Relaxed structures from a DFT study of the aqueous cleavage of the Si-O bond of Si(OSiH3)2(NH2)-OSiH3 (a cluster model of silicon oxynitride) by F⁻; 3 further explicit waters

They can include metastable forms and fragments. Learned potentials proposed many of the starting structures.

The reactants' complex (1 F, 17 H, 1 N, 6 O and 4 Si atoms, charge -1, singlet), relaxed in B3LYP-D4 in a continuum of water:
29
pbc="F F F"
N 0.242 -1.722 -1.204
Si -0.605 -0.352 -0.65
O -1.943 -0.006 -1.507
Si -2.912 1.143 -2.184
O -1.026 -0.63 0.901
Si -2.093 -0.039 2.029
O 0.367 0.961 -0.697
Si 1.426 1.805 -1.651
F 2.814 -0.783 2.206
O 3.042 -1.3 -0.363
O 1.367 1.377 2.153
O 0.831 -2.473 2.323
H -0.053 -2.632 -0.851
H 0.422 -1.792 -2.206
H -3.69 0.505 -3.27
H -2.079 2.24 -2.733
H -3.832 1.682 -1.154
H -1.58 -0.409 3.364
H -2.19 1.433 1.894
H -3.424 -0.649 1.804
H 0.754 3.032 -2.136
H 1.832 0.967 -2.804
H 2.604 2.165 -0.834
H 2.98 -1.093 0.606
H 2.114 -1.476 -0.632
H 1.931 0.554 2.184
H 0.944 1.337 1.28
H 0.15 -1.998 1.819
H 1.607 -1.846 2.309

The products' complex (1 F, 17 H, 1 N, 6 O and 4 Si atoms, charge -1, singlet), relaxed in B3LYP-D4 in a continuum of water:
29
pbc="F F F"
N -1.019 -1.2 2.682
Si -0.912 -0.265 0.961
O -2.355 -0.997 0.573
Si -3.409 -0.868 -0.686
O -0.968 1.162 1.816
Si -0.96 2.752 1.387
O 2.268 -0.312 -1.083
Si 3.025 1.077 -0.773
F -0.889 0.589 -0.55
O 3.531 -2.591 -1.493
O 0.341 -0.36 -2.918
O 0.517 -1.029 0.71
H -1.017 -2.218 2.565
H -0.227 -0.97 3.29
H -2.783 -1.28 -1.966
H -3.924 0.518 -0.817
H -4.544 -1.776 -0.394
H -2.152 3.099 0.575
H -0.995 3.536 2.645
H 0.267 3.108 0.634
H 2.516 2.212 -1.606
H 2.871 1.509 0.652
H 4.497 1 -1.029
H -1.871 -0.961 3.197
H 3.238 -2.888 -2.367
H 1.127 -0.353 -2.301
H -0.367 -0.055 -2.325
H 3.06 -1.715 -1.35
H 1.136 -0.727 -0.03

An intermediate (1 F, 17 H, 1 N, 6 O and 4 Si atoms, charge -1, singlet), relaxed in B3LYP-D4 in a continuum of water:
29
pbc="F F F"
N -0.243 -1.925 0.636
Si -0.435 -0.194 0.632
O -0.548 0.779 1.995
Si -1.799 1.364 2.881
O -0.666 0.613 -0.837
Si -2.058 0.896 -1.678
O 1.302 0.037 0.557
Si 2.218 1.217 1.221
F -2.19 -0.452 0.703
O 2.537 -1.31 -1.517
O 1.565 1.227 -2.443
O 0.105 -2.649 -2.058
H 0.64 -2.295 0.98
H -1.021 -2.486 0.975
H -2.74 2.163 2.057
H -2.551 0.285 3.568
H -1.213 2.253 3.916
H -1.648 1.63 -2.902
H -2.731 -0.357 -2.097
H -3.009 1.749 -0.927
H 2.378 1.059 2.691
H 1.688 2.579 0.952
H 3.571 1.122 0.611
H 2.152 -0.885 -0.714
H 1.796 -1.864 -1.845
H 2.07 0.399 -2.313
H 0.802 1.095 -1.841
H 0.119 -3.617 -2.101
H -0.09 -2.435 -1.102

An intermediate (1 F, 17 H, 1 N, 6 O and 4 Si atoms, charge -1, singlet), relaxed in B3LYP-D4 in a continuum of water:
29
pbc="F F F"
N 1.578 -1.002 -0.351
Si 0.148 0.318 0.007
O 1.046 0.734 1.361
Si 0.805 1.925 2.472
O 0.589 1.006 -1.458
Si 0.053 2.381 -2.19
O -1.037 1.563 0.32
Si -2.644 1.581 0.574
F -0.534 -3.407 -0.245
O -0.987 -0.883 0.074
O 0.675 -2.995 -2.499
O 1.314 -3.374 1.57
H 1.678 -1.692 0.406
H 1.419 -1.536 -1.217
H 1.916 1.809 3.451
H 0.861 3.278 1.866
H -0.474 1.768 3.206
H 0.797 2.484 -3.472
H 0.344 3.593 -1.387
H -1.396 2.332 -2.501
H -3.412 1.042 -0.58
H -3.059 2.995 0.775
H -3.039 0.815 1.787
H -0.768 -1.847 -0.056
H 2.479 -0.529 -0.45
H 0.162 -3.213 -1.67
H 0.026 -2.6 -3.099
H 0.892 -3.094 2.396
H 0.567 -3.454 0.913

An intermediate (1 F, 17 H, 1 N, 6 O and 4 Si atoms, charge -1, singlet), relaxed in B3LYP-D4 in a continuum of water:
29
pbc="F F F"
N -0.065 -0.325 1.519
Si 0.447 0.25 -0.055
O -0.393 -1.159 -0.827
Si 0.261 -2.387 -1.682
O 1.256 1.634 0.682
Si 1.035 3.24 0.672
O 1.896 -0.273 -0.75
Si 3.413 0.345 -0.654
F -3.707 -3.39 0.436
O -2.693 0.51 1.834
O -3.006 -1.195 -0.287
O -0.535 1.303 -0.944
H -1.715 0.29 1.767
H -0.246 -1.322 1.616
H 1.266 -3.168 -0.914
H 0.881 -1.952 -2.961
H -0.852 -3.316 -2.026
H 1.217 3.849 -0.675
H 2.044 3.858 1.575
H -0.313 3.639 1.168
H 3.945 0.348 0.732
H 3.516 1.714 -1.218
H 4.278 -0.547 -1.471
H 0.46 0.017 2.322
H -3.402 -2.461 0.142
H -2.036 -1.218 -0.528
H -3.043 -0.557 0.47
H -2.759 1.442 1.578
H -1.152 0.832 -1.521

An intermediate (1 F, 17 H, 1 N, 6 O and 4 Si atoms, charge -1, singlet), relaxed in B3LYP-D4 in a continuum of water:
29
pbc="F F F"
N -0.487 0.207 2.591
Si -0.007 0.043 0.661
O -0.448 1.746 0.54
Si -0.049 2.827 -0.606
O 0.506 -0.019 -1.006
Si -0.129 -0.75 -2.307
O -1.659 -0.47 0.335
Si -3.021 0.402 0.16
F 1.599 0.493 1.157
O 2.448 -2.845 -0.249
O 3.798 -0.389 -0.208
O 0.444 -1.633 1.013
H 0.346 0.155 3.182
H -0.949 1.095 2.798
H 1.421 2.956 -0.807
H -0.662 2.561 -1.934
H -0.55 4.159 -0.16
H -0.353 -2.208 -2.099
H 0.826 -0.599 -3.438
H -1.425 -0.163 -2.744
H -3.372 1.162 1.392
H -4.135 -0.552 -0.102
H -2.994 1.363 -0.972
H -1.115 -0.542 2.892
H 1.667 -2.393 0.189
H 3.46 -1.304 -0.327
H 3.047 0.045 0.248
H 2.121 -3.138 -1.112
H -0.327 -2.208 0.915
